Relaxed point defects in Cs2Sn2ICl5 (Amm2)

Each is one defect in a periodic cell, named by the atoms that it adds and removes. Nearby atoms may have rearranged, and its site needn't be the most stable one. Unless it was free, the lattice is the bulk crystal's, which may come from another functional.

Sb in place of one Sn atom (Cl25Cs10I5SbSn9, atomic moments summing to 0.5 μB), loosely relaxed in r2SCAN+rVV10:
50
Lattice="0 11.7347 0 5.5489 0 11.1325 11.0978 5.8673 -5.5662" pbc="T T T"
Cl 8.393 5.693 -3.281
Cl 11.252 8.261 -3.287
Sn 8.331 8.489 -3.099
Cl 11.115 14.578 -2.962
Sn 8.294 14.708 -2.921
Cl 5.58 3.166 -2.775
I 8.193 11.561 -2.688
Cs 11.162 5.743 -0.569
Cl 8.408 8.201 -0.566
Cl 2.855 8.311 -0.458
Cl 2.73 3.695 -0.389
Cs 5.615 5.826 -0.254
Cl 8.486 15.03 -0.338
Cs 11 12.264 0.045
Cs 5.409 11.691 0.104
Cl 2.595 11.335 2.252
Cl 8.223 11.815 2.329
Cl 13.866 11.982 2.255
Sb 2.75 2.612 2.367
Sn 13.853 9.205 2.439
Cl 5.524 2.728 2.474
Sn 8.364 9.052 2.504
Cl 11.146 9.43 2.49
Sn 2.799 8.731 2.581
Cl 5.625 8.994 2.579
Sn 8.286 14.58 2.629
Sn 13.884 14.673 2.59
I 8.388 5.944 2.829
I 13.88 6.094 2.814
Cl 11.106 14.543 2.751
I 2.684 5.751 3.115
Cl 2.774 2.133 4.825
Cl 13.843 9.509 4.955
Cl 8.302 9.303 5.066
Cs 5.553 11.711 5.12
Cl 8.29 2.57 5.215
Cl 2.813 9.176 5.197
Cs 11.045 11.783 5.237
Cl 13.872 14.414 5.222
Cs 11.152 5.354 5.542
Cs 5.564 6.298 5.548
Cl 8.389 5.911 7.722
Cl 5.588 3.553 8.118
Cl 11.196 8.352 8.092
Sn 8.391 8.641 8.114
Sn 8.249 3.2 8.187
Cl 5.599 8.627 8.271
I 8.286 11.757 8.423
Cs 5.523 5.938 10.943
Cs 5.534 11.111 11.093

Sb in place of one Sn atom (Cl25Cs10I5SbSn9, charge -1), loosely relaxed in r2SCAN+rVV10:
50
Lattice="0 11.7347 0 5.5489 0 11.1325 11.0978 5.8673 -5.5662" pbc="T T T"
Cs 10.928 12.017 -5.35
Cl 8.874 6.162 -3.385
Sn 8.392 8.862 -2.992
Sn 8.392 15.052 -3.037
Cl 10.873 9.22 -2.839
I 7.911 12.033 -2.511
Cl 11.393 14.415 -2.396
Cl 2.271 3.965 -0.839
Cl 8.342 3.775 -0.53
Cs 11.148 5.784 -0.377
Cl 2.79 8.243 -0.377
Cs 5.496 5.861 -0.296
Cl 8.358 8.352 -0.278
Cl 13.26 8.498 -0.072
Cs 11 11.362 -0.106
Cs 5.361 10.799 -0.013
Cs 0.553 1.153 0.226
Cl 5.045 2.43 0.754
Cl 8.077 11.41 2.127
Cl 13.721 11.673 2.102
Cl 10.607 14.014 2.182
Sn 8.056 14.227 2.444
Cl 5.788 8.419 2.486
Sn 13.948 8.907 2.485
Sn 8.397 8.705 2.6
Sn 13.703 14.349 2.635
Sn 2.871 8.688 2.738
Cl 3.017 11.555 2.674
Sb 3.659 2.537 2.844
I 2.984 5.568 2.774
I 8.591 5.554 3.024
Cl 11.347 8.923 3.012
I 14.269 5.796 3.056
Cl 8.361 13.754 4.955
Cl 8.108 9.205 5.221
Cl 13.451 13.916 5.154
Cl 3.277 8.958 5.259
Cl 14.21 9.307 5.375
Cs 10.992 11.509 5.357
Cs 5.555 11.734 5.41
Cs 5.575 6.226 5.493
Cs 11.416 6.389 5.602
Cl 5.776 3.248 7.385
Cl 8.416 6.149 7.472
Sn 8.322 3.352 7.89
Cl 11.416 3.821 7.99
Cl 10.745 8.799 8.084
Sn 8.149 8.741 8.168
Cl 5.17 8.187 8.439
I 8.368 11.985 8.47

S in place of one Cl atom (Cl24Cs10I5SSn10, charge -1), loosely relaxed in r2SCAN+rVV10:
50
Lattice="0 11.7347 0 5.5489 0 11.1325 11.0978 5.8673 -5.5662" pbc="T T T"
Cl 8.341 6.143 -3.389
Sn 8.345 15.063 -3.147
Cl 11.055 15.234 -3.13
Sn 8.291 8.839 -2.979
Cl 11.039 8.772 -2.902
I 8.311 12.009 -2.643
Cl 8.309 3.659 -0.59
Cl 2.836 3.447 -0.478
Cl 2.681 8.16 -0.47
Cs 5.566 5.993 -0.341
Cs 11.081 5.961 -0.325
Cl 8.356 8.408 -0.225
Cs 0.037 0.681 0.008
Cs 11.103 11.139 -0.04
Cs 5.555 11.86 0.054
Cl 8.441 11.542 2.125
Cl 13.79 11.47 2.2
Cl 2.734 11.872 2.195
Sn 13.894 8.725 2.342
Sn 13.863 14.275 2.449
Sn 2.719 9.125 2.496
Cl 5.517 9.22 2.504
Cl 11.078 14.195 2.482
Sn 8.378 14.355 2.462
Cl 11.055 8.792 2.602
Sn 8.267 8.853 2.594
Cl 5.577 2.591 2.665
Sn 2.822 2.862 2.885
I 8.279 5.676 2.935
I 2.782 6.014 2.85
I 13.988 5.564 2.995
Cl 13.891 13.911 5.009
Cl 8.403 13.976 5.015
Cl 2.718 9.442 5.052
Cs 11.179 11.589 5.132
Cl 8.385 9.343 5.203
Cs 5.571 11.693 5.275
S 2.805 2.585 5.386
Cl 13.896 9.119 5.439
Cs 5.491 5.373 5.547
Cs 11.149 6.352 5.515
Cl 8.335 5.869 7.642
Cl 5.511 8.192 7.922
Sn 8.41 3.138 8.096
Cl 11.094 3.449 8.086
Sn 8.247 8.611 8.102
Cl 5.574 3.122 8.212
Cl 11.041 8.625 8.218
I 8.364 11.739 8.485
Cs 5.507 5.758 10.775

S in place of one Cl atom (Cl24Cs10I5SSn10, charge +1), relaxed in r2SCAN+rVV10:
50
Lattice="0 11.7347 0 5.5489 0 11.1325 11.0978 5.8673 -5.5662" pbc="T T T"
Cl 8.431 6.028 -3.274
Cl 11.295 14.71 -3.043
Sn 8.296 14.955 -3.03
Sn 8.422 8.757 -2.944
Cl 11.015 8.791 -2.879
I 8.213 11.889 -2.773
Cl 2.882 3.47 -0.466
Cl 8.278 15.256 -0.513
Cs 11.102 5.859 -0.433
Cs 5.568 5.948 -0.348
Cl 8.395 8.578 -0.224
Cs 11.135 11.462 -0.101
Cl 2.787 8.68 -0.041
Cs 5.516 11.403 -0.041
S 2.585 11.524 2.185
Cl 8.35 11.568 2.313
Cl 13.906 11.742 2.286
Sn 2.848 2.301 2.542
Cl 5.448 2.458 2.516
Sn 2.755 9.081 2.545
Cl 11.027 14.203 2.45
Sn 8.361 14.355 2.515
Sn 13.852 14.48 2.522
Sn 8.371 8.848 2.605
Cl 5.312 9.006 2.58
Cl 10.958 8.983 2.616
Sn 13.98 8.978 2.594
I 2.844 6.144 2.692
I 8.406 5.736 2.758
I 13.811 5.881 2.75
Cl 2.81 2.516 5.107
Cl 2.764 9.136 5.06
Cl 8.315 14.156 5.061
Cl 13.88 14.23 5.066
Cl 13.861 9.224 5.182
Cs 5.571 11.693 5.231
Cs 11.112 11.775 5.186
Cs 5.606 6.102 5.537
Cl 8.388 8.903 5.46
Cs 11.121 6.309 5.564
Cl 11.194 3.443 7.934
Cl 8.333 6.018 7.942
Sn 8.383 3.23 8.136
Cl 5.54 3.305 8.132
Cl 5.465 8.617 8.124
Sn 8.346 8.759 8.176
Cl 10.993 8.657 8.29
I 8.342 11.881 8.265
Cs 5.571 5.878 10.853
Cs 5.484 11.225 10.941

S in place of one Cl atom (Cl24Cs10I5SSn10, atomic moments summing to 0.8 μB), relaxed in r2SCAN+rVV10:
50
Lattice="0 11.7347 0 5.5489 0 11.1325 11.0978 5.8673 -5.5662" pbc="T T T"
Cl 8.357 5.947 -3.329
Cl 11.099 15.137 -3.07
Sn 8.284 8.69 -3.035
Sn 8.367 14.924 -3.044
Cl 11.125 8.72 -2.91
I 8.278 11.804 -2.741
Cl 2.723 8.221 -0.499
Cl 8.304 15.21 -0.504
Cl 2.851 3.224 -0.362
Cs 5.563 5.94 -0.365
Cl 8.311 8.392 -0.393
Cs 11.108 5.941 -0.337
Cs 11.116 11.223 -0.067
Cs 0.049 0.581 -0.018
Cs 5.51 12.217 0.008
Cl 8.346 11.762 2.209
Cl 13.86 11.532 2.28
Cl 2.767 11.831 2.273
Sn 13.842 8.791 2.447
Cl 5.544 9.291 2.423
Sn 2.762 9.119 2.536
Cl 11.128 14.244 2.464
Sn 13.874 14.334 2.512
Cl 11.114 8.931 2.626
Sn 8.267 9.007 2.555
Sn 8.382 14.501 2.555
Cl 5.587 2.752 2.697
I 2.814 5.949 2.734
I 8.293 5.906 2.823
I 13.895 5.705 2.889
Sn 2.775 2.872 2.993
Cl 13.832 14.039 5.049
Cl 8.446 2.529 5.113
Cl 2.767 9.391 5.066
Cl 8.255 9.368 5.102
Cs 11.144 11.579 5.161
Cs 5.524 11.747 5.232
Cl 13.915 9.067 5.279
S 2.803 2.599 5.442
Cs 5.535 5.263 5.546
Cs 11.079 5.784 5.579
Cl 8.284 5.733 7.852
Cl 5.558 8.28 8.007
Cl 11.137 8.432 8.024
Sn 8.266 8.509 8.095
Sn 8.349 3.016 8.209
Cl 11.096 3.228 8.184
Cl 5.534 3.02 8.269
I 8.353 11.605 8.364
Cs 5.514 5.769 10.76

Tl in place of one Sn atom (Cl25Cs10I5Sn9Tl, charge +1), loosely relaxed in r2SCAN+rVV10:
50
Lattice="0 11.7347 0 5.5489 0 11.1325 11.0978 5.8673 -5.5662" pbc="T T T"
Cl 8.247 5.977 -3.15
Cl 11.287 15 -3.214
Sn 8.283 14.912 -3.079
Sn 8.354 8.704 -2.956
Cl 10.964 8.4 -2.918
I 8.385 11.862 -2.905
Cl 2.823 3.58 -0.497
Cl 8.237 15.102 -0.538
Cs 10.967 5.836 -0.351
Cs 5.608 5.926 -0.404
Cl 2.766 8.647 -0.077
Cs 5.664 11.423 -0.111
Cl 8.439 8.615 0.035
Cs 11.092 11.322 0.023
Cl 2.775 11.492 2.036
Cl 5.714 2.345 2.447
Sn 2.723 9.015 2.428
Cl 8.388 11.529 2.361
Cl 11.234 14.201 2.378
Sn 13.863 14.437 2.424
Tl 2.812 2.842 2.494
I 13.852 5.821 2.52
Cl 5.266 8.993 2.496
Cl 13.916 11.679 2.512
Sn 8.322 14.327 2.509
Sn 8.318 8.81 2.64
Sn 13.924 8.914 2.57
Cl 10.937 8.9 2.697
I 8.309 5.7 2.783
I 2.703 6.134 2.756
Cl 2.69 9.391 4.889
Cl 13.907 14.431 4.979
Cl 8.296 14.146 5.082
Cs 5.672 11.606 5.198
Cs 11.127 11.779 5.189
Cl 2.841 3.063 5.533
Cs 16.472 6.018 5.476
Cs 11.155 6.267 5.499
Cl 13.92 8.818 5.55
Cs 5.525 5.708 5.571
Cl 8.504 8.991 5.58
Cl 8.358 5.964 7.809
Cl 11.181 3.321 7.914
Cl 5.621 8.521 7.894
Sn 8.358 3.198 8.099
Cl 5.534 3.205 8.197
Sn 8.32 8.724 8.162
Cl 11.023 8.632 8.259
I 8.309 11.845 8.377
Cs 5.538 6.017 10.687

Tl in place of one Sn atom (Cl25Cs10I5Sn9Tl, charge -1), relaxed in r2SCAN+rVV10:
50
Lattice="0 11.7347 0 5.5489 0 11.1325 11.0978 5.8673 -5.5662" pbc="T T T"
Cl 8.239 6.137 -3.335
Cl 11.04 15.371 -3.151
Sn 8.342 15.072 -3.146
Sn 8.312 8.829 -2.922
Cl 10.952 8.62 -2.764
I 8.453 11.994 -2.668
Cl 2.777 3.695 -0.591
Cl 8.297 3.67 -0.612
Cs 5.569 5.973 -0.4
Cl 2.724 8.123 -0.414
Cs 11.043 5.973 -0.296
Cl 8.276 8.468 -0.212
Cs 5.673 11.334 -0.058
Cs 11.113 11.01 0.039
Cl 2.828 11.723 1.789
Cl 8.432 11.523 2.216
Cl 13.845 11.453 2.281
Tl 2.854 2.881 2.432
Cl 11.187 14.031 2.418
Sn 8.36 14.314 2.425
Sn 13.851 14.282 2.402
Cl 5.75 2.322 2.539
Sn 2.704 9.135 2.51
Sn 13.909 8.744 2.587
Sn 8.266 8.835 2.67
Cl 11.088 8.763 2.716
Cl 5.539 9.075 2.66
I 8.236 5.68 2.902
I 13.89 5.604 2.953
I 2.646 6.054 3.077
Cl 2.706 9.751 5.022
Cl 8.404 14.009 4.982
Cl 13.858 13.968 4.955
Cs 5.595 11.723 5.246
Cs 11.145 11.667 5.151
Cl 8.412 9.305 5.261
Cl 13.955 9.146 5.408
Cl 2.814 2.583 5.471
Cs 11.105 6.469 5.522
Cs 5.464 5.454 5.586
Cs 16.622 6.496 5.564
Cl 8.366 6.011 7.59
Sn 8.396 3.205 8.019
Cl 11.068 3.445 8.03
Cl 5.542 8.192 8.027
Cl 5.534 3.064 8.204
Sn 8.234 8.661 8.175
Cl 11.002 8.696 8.302
I 8.376 11.876 8.481
Cs 5.505 5.883 10.837

Li in place of one Sn atom (Cl25Cs10I5LiSn9, charge -1), loosely relaxed in r2SCAN+rVV10:
50
Lattice="0 11.7347 0 5.5489 0 11.1325 11.0978 5.8673 -5.5662" pbc="T T T"
Cl 8.555 6.07 -3.478
Cl 11.112 15.067 -3.157
Cl 11.053 8.89 -3.095
Sn 8.39 14.993 -3.082
Sn 8.389 8.737 -2.995
I 8.233 11.937 -2.617
Cl 8.416 3.69 -0.556
Cs 11.243 5.985 -0.642
Cl 2.704 8.018 -0.586
Cl 2.854 3.372 -0.365
Cl 8.553 8.286 -0.416
Cs 5.554 5.904 -0.161
Cs 11.148 10.996 -0.181
Cs 0.202 0.686 -0.041
Cs 5.51 12.4 0.116
Cl 8.51 11.777 2.09
Cl 13.657 11.51 2.211
Cl 5.586 9.416 2.295
Cl 2.724 12.086 2.286
Sn 2.776 9.104 2.421
Sn 8.273 9.071 2.548
Sn 13.882 14.302 2.493
Sn 13.844 8.813 2.605
Sn 8.326 14.576 2.564
Cl 5.386 2.898 2.683
I 2.801 6.018 2.806
Cl 11.123 8.839 2.779
I 14.12 5.637 2.894
Cl 10.96 14.62 2.946
Li 3.05 2.59 2.951
I 8.187 5.917 2.998
Cl 2.795 9.42 4.963
Cl 13.918 13.927 5.026
Cl 8.15 2.384 5.089
Cl 8.173 9.577 5.06
Cs 11.069 11.698 5.124
Cs 5.392 11.835 5.085
Cl 2.66 2.679 5.239
Cl 13.901 9.244 5.221
Cs 11.192 5.78 5.478
Cs 5.381 5.212 5.551
Cl 8.265 5.726 7.591
Cl 5.394 8.06 8.008
Sn 8.313 8.455 8.034
Cl 10.974 8.221 8.097
Sn 8.389 3.048 8.196
Cl 11.126 3.391 8.243
Cl 5.597 3.081 8.321
I 8.51 11.599 8.463
Cs 5.569 5.752 10.958

Li in place of one Sn atom (Cl25Cs10I5LiSn9, charge +1), loosely relaxed in r2SCAN+rVV10:
50
Lattice="0 11.7347 0 5.5489 0 11.1325 11.0978 5.8673 -5.5662" pbc="T T T"
I 8.223 11.611 -3.051
Cl 11.053 15.094 -3.095
Cl 8.38 6.055 -3.045
Sn 8.297 8.601 -3.018
Sn 8.301 14.709 -3.011
Cl 10.775 8.665 -2.818
Cl 2.819 8.363 -0.557
Cl 8.129 8.649 -0.502
Cl 8.27 14.864 -0.468
Cs 11.189 5.837 -0.376
Cl 2.749 3.193 -0.343
Cs 5.466 5.802 -0.315
Cs 11.115 11.556 -0.136
Cs 0.184 0.428 0.103
Cs 5.377 12.017 0.091
Cl 8.304 11.742 2.271
Cl 13.801 11.667 2.43
Cl 11.197 14.455 2.354
Sn 13.826 8.946 2.501
Sn 2.73 8.971 2.518
Sn 8.251 8.996 2.464
Cl 11.101 9.026 2.46
Cl 5.569 9.116 2.49
Sn 13.837 14.477 2.521
I 14.007 5.822 2.63
I 2.709 5.922 2.616
Cl 2.75 12.061 2.624
Sn 8.262 14.534 2.583
Cl 5.555 2.81 2.699
I 8.332 5.898 2.721
Li 3.244 2.546 3.124
Cl 8.32 9.227 4.999
Cs 10.993 11.755 5.045
Cl 8.411 2.598 5.139
Cl 2.753 9.07 5.08
Cl 13.649 14.438 5.116
Cs 5.56 11.629 5.159
Cl 2.772 3.007 5.465
Cs 5.453 5.711 5.456
Cs 11.204 5.671 5.468
Cl 14.037 8.634 5.618
Cl 8.381 5.761 7.872
Cl 5.766 8.398 7.934
Cl 11.322 8.484 7.894
Sn 8.355 8.564 8.033
Cl 11.169 3.249 8.147
Sn 8.298 3.054 8.224
Cl 5.579 3.248 8.161
I 8.277 11.648 8.267
Cs 5.665 5.881 10.689

Se in place of one Cl atom (Cl24Cs10I5SeSn10, charge -1), loosely relaxed in r2SCAN+rVV10:
50
Lattice="0 11.7347 0 5.5489 0 11.1325 11.0978 5.8673 -5.5662" pbc="T T T"
Cl 8.326 6.137 -3.358
Sn 8.335 15.061 -3.146
Cl 11.049 15.244 -3.133
Sn 8.297 8.835 -2.964
Cl 11.054 8.798 -2.94
I 8.362 11.997 -2.649
Cl 8.29 3.664 -0.607
Cl 2.878 3.512 -0.537
Cs 11.088 5.909 -0.357
Cs 5.564 5.978 -0.354
Cl 2.68 8.194 -0.432
Cl 8.432 8.419 -0.199
Cs 11.137 11.038 -0.061
Cs 0.025 0.713 -0.01
Cs 5.555 11.655 0.003
Cl 2.749 11.798 2.118
Cl 8.406 11.547 2.161
Cl 13.8 11.478 2.228
Sn 13.902 8.756 2.437
Sn 8.371 14.349 2.448
Cl 5.585 2.556 2.513
Sn 2.715 9.093 2.513
Cl 5.507 9.15 2.517
Cl 11.092 14.17 2.505
Sn 13.856 14.298 2.464
Sn 8.293 8.849 2.606
Cl 11.063 8.813 2.671
Sn 2.841 2.828 2.754
I 2.818 5.969 2.843
I 8.291 5.69 2.915
I 13.937 5.603 3.01
Cl 13.889 13.894 5.001
Cl 8.295 13.988 4.984
Cl 2.714 9.472 5.059
Cs 11.133 11.649 5.121
Cl 8.432 9.291 5.246
Cs 5.569 11.618 5.208
Se 2.861 2.475 5.365
Cl 13.825 9.133 5.444
Cs 11.116 6.504 5.532
Cs 5.495 5.328 5.574
Cl 8.351 5.945 7.669
Cl 11.072 3.454 8.015
Cl 5.524 8.242 7.958
Sn 8.39 3.179 8.065
Sn 8.239 8.642 8.137
Cl 11.052 8.695 8.323
Cl 5.539 3.16 8.35
I 8.328 11.796 8.452
Cs 5.542 5.82 10.834

Se in place of one Cl atom (Cl24Cs10I5SeSn10, charge +1), relaxed in r2SCAN+rVV10:
50
Lattice="0 11.7347 0 5.5489 0 11.1325 11.0978 5.8673 -5.5662" pbc="T T T"
Cl 8.346 5.792 -3.243
Cl 11.13 8.572 -3.165
Sn 8.349 8.564 -3.128
Sn 8.399 14.787 -2.992
Cl 11.042 14.961 -3.041
I 8.309 11.674 -2.852
Cl 8.324 8.382 -0.592
Cl 2.915 8.504 -0.494
Cs 5.632 5.935 -0.422
Cs 11.119 5.956 -0.371
Cl 8.407 14.935 -0.222
Cs 11.185 11.628 -0.087
Cs 5.502 12.005 -0.05
Cs 0.107 0.089 -0.025
Cl 2.75 2.776 0.146
Cl 8.343 11.87 2.237
I 2.799 5.874 2.444
Sn 13.862 8.957 2.422
Cl 13.816 11.696 2.431
Cl 5.393 2.747 2.494
Sn 8.344 9.07 2.519
Cl 5.515 9.288 2.47
Cl 2.77 11.866 2.476
Sn 8.376 14.588 2.497
Sn 2.852 8.979 2.566
Cl 11.125 9.093 2.571
Cl 10.987 14.392 2.574
Sn 13.935 14.503 2.602
Sn 2.787 2.801 2.712
I 13.898 5.915 2.788
I 8.31 5.972 2.752
Cl 13.802 9.16 4.927
Cl 8.258 9.371 5.032
Cl 2.856 8.992 5.154
Cs 11.101 11.677 5.172
Cs 5.499 11.815 5.194
Cl 13.807 14.412 5.248
Se 2.685 2.921 5.366
Cl 8.384 2.868 5.513
Cs 11.085 5.515 5.544
Cs 5.477 5.588 5.522
Cl 11.075 8.403 7.924
Cl 8.306 5.754 7.973
Sn 8.334 3.029 8.14
Sn 8.379 8.561 8.076
Cl 5.39 3.169 8.209
Cl 5.456 8.407 8.207
I 8.359 11.646 8.212
Cl 10.977 3.135 8.294
Cs 5.484 5.812 10.761

Se in place of one Cl atom (Cl24Cs10I5SeSn10, atomic moments summing to 0.8 μB), loosely relaxed in r2SCAN+rVV10:
50
Lattice="0 11.7347 0 5.5489 0 11.1325 11.0978 5.8673 -5.5662" pbc="T T T"
Cl 8.556 5.941 -3.331
Sn 8.409 8.703 -2.987
Sn 8.328 14.911 -2.997
Cl 11.062 8.922 -2.899
Cl 11.095 14.636 -2.93
I 8.099 11.8 -2.741
Cs 11.1 5.874 -0.474
Cl 8.296 15.267 -0.465
Cl 2.876 3.456 -0.449
Cl 8.402 8.435 -0.398
Cs 5.579 5.9 -0.276
Cl 2.729 8.469 -0.342
Cs 11.137 11.462 -0.14
Cs 5.468 11.442 0.035
Cl 8.298 11.614 2.288
Se 2.585 11.703 2.26
Cl 13.851 11.747 2.295
Cl 5.474 2.653 2.515
Cl 11.04 14.225 2.469
Sn 8.345 14.409 2.531
Sn 2.814 2.61 2.567
Cl 5.499 8.936 2.607
Sn 8.363 8.898 2.6
Sn 13.94 9.014 2.582
Sn 2.775 9.068 2.639
Cl 11.067 9.053 2.598
Sn 13.852 14.496 2.569
I 2.863 5.872 2.665
I 13.842 5.89 2.732
I 8.427 5.772 2.83
Cl 2.797 2.713 5.144
Cl 13.825 9.284 5.15
Cs 5.497 11.73 5.109
Cs 11.091 11.765 5.145
Cl 8.313 14.137 5.08
Cl 13.91 14.256 5.146
Cl 2.856 8.997 5.2
Cl 8.406 9.115 5.193
Cs 5.514 6.06 5.535
Cs 11.166 6.276 5.585
Cl 8.291 5.976 7.833
Cl 11.1 3.51 8.013
Sn 8.378 3.214 8.132
Cl 5.535 3.373 8.154
Cl 5.489 8.571 8.169
Sn 8.351 8.696 8.184
Cl 11.047 8.541 8.319
I 8.369 11.829 8.299
Cs 5.568 5.827 10.919
Cs 5.537 11.046 10.943

As in place of one Cl atom (AsCl24Cs10I5Sn10, charge -2), loosely relaxed in r2SCAN+rVV10:
50
Lattice="0 11.7347 0 5.5489 0 11.1325 11.0978 5.8673 -5.5662" pbc="T T T"
Cl 8.551 5.857 -3.443
Sn 8.332 8.623 -3.016
Cl 10.985 8.823 -3.045
Cl 10.974 14.629 -3.042
Sn 8.335 14.836 -3.014
I 8.133 11.716 -2.585
Cl 2.717 3.433 -0.504
Cs 11.164 5.86 -0.474
Cl 2.739 8.314 -0.518
Cl 8.403 8.144 -0.412
Cl 8.383 15.335 -0.418
Cs 11.285 11.723 -0.15
Cs 5.52 5.886 -0.085
Cs 5.411 11.79 0.081
Cl 8.302 11.759 2.041
Cl 5.65 8.935 2.399
Cl 13.911 11.724 2.37
Sn 2.766 2.531 2.548
Cl 5.672 2.854 2.487
Sn 8.329 8.994 2.477
Cl 11.153 9.218 2.511
As 2.683 11.741 2.467
Cl 11.171 14.252 2.499
Sn 8.347 14.511 2.476
Sn 13.894 14.479 2.541
Sn 13.878 8.971 2.554
Sn 2.776 9.208 2.553
I 2.811 5.867 2.693
I 13.844 5.856 2.76
I 8.458 5.896 3.015
Cl 8.278 9.468 5.033
Cl 8.326 14.067 5.048
Cs 11.116 11.734 5.13
Cs 5.469 11.769 5.059
Cl 2.838 2.89 5.34
Cl 2.847 8.852 5.323
Cl 13.808 9.249 5.265
Cl 13.775 14.228 5.261
Cs 5.35 5.771 5.467
Cs 11.233 5.808 5.651
Cl 8.217 5.863 7.609
Sn 8.322 3.14 8.081
Sn 8.319 8.584 8.066
Cl 5.544 3.192 8.18
Cl 11.041 8.267 8.205
Cl 5.558 8.446 8.192
Cl 11.032 3.428 8.251
I 8.42 11.72 8.315
Cs 5.648 0.081 11.04
Cs 5.536 5.889 11.037

As in place of one Cl atom (AsCl24Cs10I5Sn10), relaxed in r2SCAN+rVV10:
50
Lattice="0 11.7347 0 5.5489 0 11.1325 11.0978 5.8673 -5.5662" pbc="T T T"
Cl 8.574 5.991 -3.398
Sn 8.438 8.737 -2.999
Cl 11.236 14.72 -2.956
Sn 8.293 14.987 -2.983
Cl 11.015 8.943 -2.834
I 8.182 11.867 -2.741
Cl 8.353 3.65 -0.467
Cs 11.095 5.972 -0.516
Cl 2.804 3.66 -0.45
Cl 2.7 8.412 -0.377
Cl 8.323 8.385 -0.408
Cs 5.578 5.922 -0.192
Cs 5.617 10.88 -0.159
Cs 11.139 11.473 -0.129
As 2.724 11.655 1.875
Cl 8.15 11.616 2.214
Cl 13.997 11.75 2.252
Cl 10.982 14.034 2.423
Sn 8.339 14.382 2.525
Sn 2.906 2.376 2.618
Sn 8.34 8.888 2.628
Sn 13.895 8.986 2.591
Cl 11.149 9.168 2.592
Sn 13.813 14.471 2.561
I 13.664 5.888 2.745
I 2.788 6.234 2.651
Sn 2.711 9.196 2.697
Cl 5.573 8.794 2.773
Cl 5.45 2.947 2.895
I 8.576 5.765 2.859
Cl 13.864 9.33 5.142
Cl 8.401 14.108 5.077
Cl 13.806 14.244 5.126
Cl 2.694 2.728 5.15
Cl 2.745 9.191 5.182
Cl 8.486 9.234 5.179
Cs 5.655 11.668 5.174
Cs 11.128 11.751 5.224
Cs 5.517 5.605 5.404
Cs 11.145 6.207 5.657
Cl 8.172 5.919 7.714
Cl 5.623 3.144 8.139
Cl 11.221 3.578 8.09
Sn 8.34 3.215 8.187
Cl 5.408 8.63 8.15
Sn 8.302 8.681 8.167
Cl 10.981 8.471 8.287
I 8.417 11.782 8.352
Cs 5.526 5.883 10.797
Cs 5.418 11.094 10.823

As in place of one Cl atom (AsCl24Cs10I5Sn10, charge +2), loosely relaxed in r2SCAN+rVV10:
50
Lattice="0 11.7347 0 5.5489 0 11.1325 11.0978 5.8673 -5.5662" pbc="T T T"
Cl 8.05 5.692 -3.153
Cl 11.493 6.689 -3.192
Sn 8.442 8.514 -2.985
Sn 8.267 14.772 -3
I 8.573 11.582 -2.864
Cl 11.203 14.872 -2.939
Cs 5.589 5.98 -0.4
Cl 8.468 8.346 -0.414
Cl 8.219 14.876 -0.43
Cl 3.024 3.44 -0.32
Cl 2.562 8.583 -0.306
Cs 5.783 12.127 -0.282
Cs 10.84 5.669 0.031
Cs 11.112 11.852 0.048
As 2.457 11.926 1.694
Cl 5.146 9.664 2.239
Cl 13.852 11.805 2.336
Cl 8.422 11.869 2.422
Cl 10.872 9.068 2.499
Cl 11.13 14.499 2.537
Sn 13.864 14.506 2.501
Cl 5.494 2.652 2.561
Sn 8.295 9.056 2.617
Sn 2.664 9.399 2.605
Sn 2.96 2.772 2.693
I 13.699 5.925 2.735
I 2.899 6.545 2.721
Sn 13.873 8.993 2.66
Sn 8.406 14.564 2.661
I 8.12 5.978 2.858
Cl 2.764 9.545 5.062
Cl 13.877 14.287 5.05
Cs 16.36 16.797 5.084
Cl 3.052 2.58 5.219
Cl 8.386 2.668 5.217
Cl 8.345 9.209 5.206
Cl 13.714 9.25 5.183
Cs 11.101 11.739 5.278
Cs 5.684 11.783 5.308
Cs 11.005 5.883 5.569
Cs 5.562 5.624 5.682
Cl 8.368 5.848 8.022
Cl 5.687 8.532 7.96
Cl 11.446 8.622 8.141
Cl 11.127 14.717 8.051
Sn 8.338 8.689 8.203
Sn 8.336 3.129 8.275
Cl 5.47 3.201 8.326
I 8.316 11.729 8.335
Cs 5.589 5.91 10.732

As in place of one Cl atom (AsCl24Cs10I5Sn10, charge -1, atomic moments summing to 0.5 μB), loosely relaxed in r2SCAN+rVV10:
50
Lattice="0 11.7347 0 5.5489 0 11.1325 11.0978 5.8673 -5.5662" pbc="T T T"
Cl 8.467 6.068 -3.312
Sn 8.328 14.978 -3.157
Cl 11.016 9.014 -3.121
Sn 8.294 8.78 -2.962
Cl 11.053 14.982 -2.959
I 8.171 11.919 -2.685
Cl 8.138 15.244 -0.599
Cl 2.998 3.426 -0.53
Cl 2.623 8.037 -0.418
Cs 10.971 5.711 -0.326
Cs 5.558 5.966 -0.253
Cl 8.568 8.366 -0.195
Cs 11.024 11.08 -0.065
Cs 5.468 12.106 0.064
Cl 13.833 11.62 2.053
Cl 8.328 11.638 2.168
Cl 2.649 11.79 2.197
Sn 13.877 8.736 2.385
Cl 5.498 9.252 2.378
Cl 11.125 14.141 2.429
Sn 13.891 14.272 2.426
Sn 2.743 9.084 2.526
Sn 8.382 14.394 2.468
Cl 5.63 2.735 2.612
Sn 8.308 8.891 2.6
Sn 2.793 2.846 2.785
Cl 11.04 8.916 2.769
I 8.358 5.774 2.911
I 13.962 5.764 2.918
I 2.876 5.953 3.037
Cl 13.896 13.896 4.975
Cl 8.355 14.024 5.01
Cl 2.811 9.52 5.054
Cl 8.39 9.28 5.244
Cs 5.683 11.591 5.22
Cs 11.127 11.665 5.175
As 2.74 2.322 5.386
Cs 11.171 6.449 5.537
Cl 13.767 9.061 5.465
Cs 5.632 5.171 5.589
Cl 8.388 5.864 7.663
Cl 11.094 3.395 7.921
Cl 5.536 8.159 7.952
Sn 8.396 3.114 8.077
Sn 8.258 8.547 8.169
Cl 5.566 3.125 8.425
Cl 11.041 8.523 8.352
I 8.341 11.71 8.458
Cs 5.495 5.743 10.891
Cs 5.581 0.753 11.107
